Relaxed point defects in Co14Ni (P42/mnm)

Each is one defect in a periodic cell, named by the atoms that it adds and removes. Nearby atoms may have rearranged, and its site needn't be the most stable one. Unless it was free, the lattice is the bulk crystal's, which may come from another functional.

One interstitial S atom (Co84Ni6S, net moment 159.3 μB), relaxed in r2SCAN with the lattice free:
91
Lattice="8.5388 0 0 0 8.5388 0 0 0 13.6378" pbc="T T T"
Co 8.005 2.287 0.075
Co 3.478 3.413 0.062
Co 5.066 5.121 0.062
Co 0.539 6.246 0.075
Co 1.569 1.535 1.135
Co 5.81 2.7 1.125
S 0.003 4.267 1.13
Co 2.734 5.833 1.125
Co 6.975 6.998 1.135
Co 7.687 0.791 2.198
Co 1.982 3.73 2.185
Co 6.562 4.803 2.185
Co 0.857 7.742 2.198
Co 5.414 0.313 2.284
Co 3.702 2.016 2.272
Ni 4.272 4.267 2.286
Co 4.842 6.518 2.272
Co 3.131 8.221 2.284
Co 8.19 2.96 2.722
Co 0.355 5.574 2.722
Co 1.612 1.58 3.428
Co 5.812 2.719 3.43
Co 2.732 5.814 3.43
Co 6.932 6.953 3.428
Ni 0.003 8.536 4.438
Co 6.278 0.56 4.545
Co 3.411 3.427 4.5
Co 5.133 5.106 4.5
Co 2.267 7.974 4.545
Co 3.965 1.148 4.564
Co 1.152 3.946 4.609
Co 7.392 4.587 4.609
Co 4.579 7.386 4.564
Co 7.952 2.194 4.818
Co 0.592 6.339 4.818
Co 1.557 1.502 5.704
Co 5.784 2.717 5.676
Co 2.761 5.816 5.676
Co 6.987 7.031 5.704
Co 5.414 0.323 6.826
Co 3.698 2.005 6.812
Co 2.03 3.685 6.823
Ni 4.272 4.267 6.754
Co 6.515 4.849 6.823
Co 4.847 6.528 6.812
Co 3.131 8.211 6.826
Co 7.696 0.801 6.87
Co 8.229 3.134 6.885
Co 0.316 5.4 6.885
Co 0.848 7.733 6.87
Co 5.808 2.73 7.946
Co 2.736 5.804 7.946
Co 1.54 1.534 7.952
Co 7.005 7 7.952
Co 3.469 3.421 9.028
Co 1.136 3.954 9.013
Co 7.409 4.58 9.013
Co 5.076 5.112 9.028
Co 6.28 0.572 9.086
Co 3.947 1.139 9.072
Co 7.959 2.24 9.075
Co 0.585 6.294 9.075
Co 4.598 7.395 9.072
Co 2.265 7.961 9.086
Ni 0.003 8.536 9.144
Co 1.553 1.509 10.222
Co 5.777 2.712 10.194
Co 2.768 5.821 10.194
Co 6.992 7.025 10.222
Co 2.075 3.677 11.08
Co 6.469 4.856 11.08
Co 5.423 0.304 11.334
Co 8.221 3.117 11.289
Co 0.323 5.416 11.289
Co 3.122 8.229 11.334
Co 7.702 0.859 11.398
Co 3.71 2.003 11.353
Co 4.835 6.53 11.353
Co 0.842 7.675 11.398
Ni 4.272 4.267 11.46
Co 1.55 1.537 12.468
Co 5.855 2.657 12.47
Co 2.69 5.876 12.47
Co 6.994 6.996 12.468
Co 1.31 3.915 13.176
Co 7.235 4.619 13.176
Co 6.291 0.567 13.626
Co 3.957 1.139 13.614
Co 4.588 7.395 13.614
Co 2.254 7.966 13.626
Ni 0.003 8.536 13.612
